Relaxed structures: Be3InPBi2

In Be3InPBi2, every In atom was replaced by Al, Ga or Tl. Each began in the structure of Be3InPBi2, and the atoms and the lattice relaxed within its symmetry.

Be3InPBi2 (P-6m2), unstable to distortion according to a learned potential, relaxed in PBE (VASP):
{"group": "P-6m2", "cell": {"a": 3.673, "c": 13.306}, "sites": [["Be", "1d", "1/3", "2/3", 0.5], ["Be", "2i", "2/3", "1/3", 0.3438], ["Bi", "2h", "1/3", "2/3", 0.2277], ["In", "1a", 0, 0, 0], ["P", "1f", "2/3", "1/3", 0.5]]}

Be3GaPBi2 (P-6m2), held on the lattice of Be3InPBi2, relaxed in PBE (VASP):
{"group": "P-6m2", "cell": {"a": 3.673, "c": 13.306}, "sites": [["Be", "1d", "1/3", "2/3", 0.5], ["Be", "2i", "2/3", "1/3", 0.3423], ["Bi", "2h", "1/3", "2/3", 0.223], ["Ga", "1a", 0, 0, 0], ["P", "1f", "2/3", "1/3", 0.5]]}
